Relaxed surfaces of MgZnP2S6 (P-31c)

Miller indices refer to the conventional cell with roughly a = 5.9 Å, c = 12.6 Å. A slab's termination, or an adsorbate's site, needn't be the most stable one. Unless it was free, the lattice is the bulk crystal's, which may come from another functional.

A (0001) slab (2 Mg, 4 P, 12 S and 2 Zn atoms), relaxed in r2SCAN+rVV10:
20
Lattice="6.0044 0 0 -3.0022 5.1999 0 0 0 24.0038" pbc="T T F"
S 1.99 0.052 7.146
S 4.964 1.697 7.146
S 2.053 3.451 7.146
P 3.002 1.733 7.665
Zn 0 0 8.756
Mg 0 3.467 8.758
P 3.002 1.733 9.858
S 4.019 0.051 10.373
S 1.037 1.694 10.373
S 3.95 3.455 10.373
S -0.948 1.745 13.631
S 1.965 3.506 13.631
S -1.017 5.148 13.631
P 0 3.467 14.146
Zn 0 0 15.248
Mg 3.002 1.733 15.246
P 0 3.467 16.339
S 0.949 1.749 16.858
S -1.962 3.503 16.858
S 1.013 5.147 16.858
